Relaxed structures from a DFT study of these cases:
- solid C6H20N4Si (SMILES CN(C)N[Si](C)(C)NN(C)C); molecular crystal, 2 formula units per primitive cell
- gaseous C6H20N4Si (SMILES CN(C)N[Si](C)(C)NN(C)C); 2 formula units per primitive cell

They can include metastable forms, forms that only their symmetry keeps from distorting, and reference structures, such as a clean host or a free molecule. Many lattices were held, and may come from another functional.

The crystal (C6H20N4Si), relaxed in rev-vdW-DF2 with the lattice free:
{"group": "P-1", "cell": {"a": 8.311, "b": 8.322, "c": 8.652, "alpha": 97.54, "beta": 115.63, "gamma": 91.14}, "sites": [["C", "2i", 0.0058, 0.1854, 0.1384], ["C", "2i", 0.0457, 0.3723, 0.7613], ["C", "2i", 0.1717, 0.1465, 0.4344], ["C", "2i", 0.3538, 0.6928, 0.3038], ["C", "2i", 0.452, 0.9033, 0.7602], ["C", "2i", 0.4528, 0.6473, 0.8612], ["H", "2i", 0.0559, 0.7244, 0.9472], ["H", "2i", 0.0624, 0.2412, 0.7624], ["H", "2i", 0.0669, 0.0531, 0.4173], ["H", "2i", 0.0947, 0.4325, 0.8968], ["H", "2i", 0.0992, 0.9078, 0.8782], ["H", "2i", 0.1034, 0.1252, 0.0988], ["H", "2i", 0.1312, 0.4213, 0.7073], ["H", "2i", 0.1414, 0.6985, 0.6231], ["H", "2i", 0.2335, 0.2075, 0.5698], ["H", "2i", 0.2762, 0.0847, 0.4069], ["H", "2i", 0.3164, 0.6517, 0.1654], ["H", "2i", 0.3332, 0.3458, 0.3229], ["H", "2i", 0.3535, 0.8262, 0.3241], ["H", "2i", 0.3612, 0.9552, 0.8145], ["H", "2i", 0.364, 0.6857, 0.9231], ["H", "2i", 0.4069, 0.3216, 0.0417], ["H", "2i", 0.4085, 0.0652, 0.1406], ["H", "2i", 0.4303, 0.5148, 0.821], ["H", "2i", 0.4314, 0.9594, 0.6458], ["H", "2i", 0.4915, 0.6615, 0.3792], ["N", "2i", 0.0925, 0.2656, 0.3188], ["N", "2i", 0.2252, 0.3888, 0.3401], ["N", "2i", 0.2391, 0.6854, 0.5795], ["N", "2i", 0.4183, 0.7268, 0.7104], ["Si", "2i", 0.1953, 0.5944, 0.3715]]}

A free molecule (6 C, 20 H, 4 N and 1 Si atoms), relaxed in rev-vdW-DF2:
31
pbc="F F F"
H -0.373 -1.621 1.596
H 0.454 1.789 -1.294
H 1.78 -2.824 2.169
H 2.552 -1.206 2.053
H 3.14 -2.548 1.026
H 0.399 -3.594 0.191
H 1.819 -3.269 -0.861
H 0.251 -2.47 -1.197
H -0.431 0.704 -3.36
H -1.98 -0.187 -3.168
H -0.505 -0.761 -2.326
H -2.458 2.646 -0.918
H -3.112 1.79 -2.348
H -1.623 2.785 -2.501
H -1.635 2.132 2.031
H -1.397 0.615 2.931
H -2.401 0.634 1.456
H 2.435 1.228 0.828
H 1.771 1.371 2.471
H 1.481 2.664 1.282
N 1.323 -1.679 0.419
N -1.413 0.919 -1.472
N 0.183 -1.036 0.959
N -0.256 1.287 -0.746
C 2.246 -2.087 1.474
C 0.927 -2.814 -0.405
C -1.064 0.128 -2.645
C -2.191 2.099 -1.831
C -1.492 1.046 1.923
C 1.565 1.573 1.408
Si 0.005 0.688 0.856

A free molecule (6 C, 20 H, 4 N and 1 Si atoms), relaxed in rev-vdW-DF2:
31
pbc="F F F"
H -1.875 -0.157 1.316
H 1.655 0.229 -1.478
H -2.674 2.12 2.031
H -2.238 2.636 0.368
H -1.507 3.463 1.777
H 0.195 2.347 3.061
H 0.708 0.693 2.606
H -0.884 0.949 3.391
H 3.37 -0.514 0.164
H 2.957 -1.985 1.11
H 2 -0.487 1.325
H 1.483 -2.759 -2.135
H 2.652 -3.305 -0.891
H 3.056 -1.912 -1.953
H -1.586 -1.94 -2.24
H -2.762 -1.507 -0.976
H -1.326 -2.487 -0.569
H -0.509 2.228 -1.685
H -2.109 1.541 -2.045
H -0.704 1.079 -3.035
N -0.726 1.558 1.346
N 1.595 -1.549 -0.429
N -1.118 0.312 0.799
N 0.99 -0.446 -1.077
C -1.847 2.492 1.383
C -0.147 1.377 2.671
C 2.532 -1.11 0.596
C 2.232 -2.426 -1.405
C -1.69 -1.649 -1.183
C -1.032 1.314 -2.011
Si -0.69 -0.106 -0.833
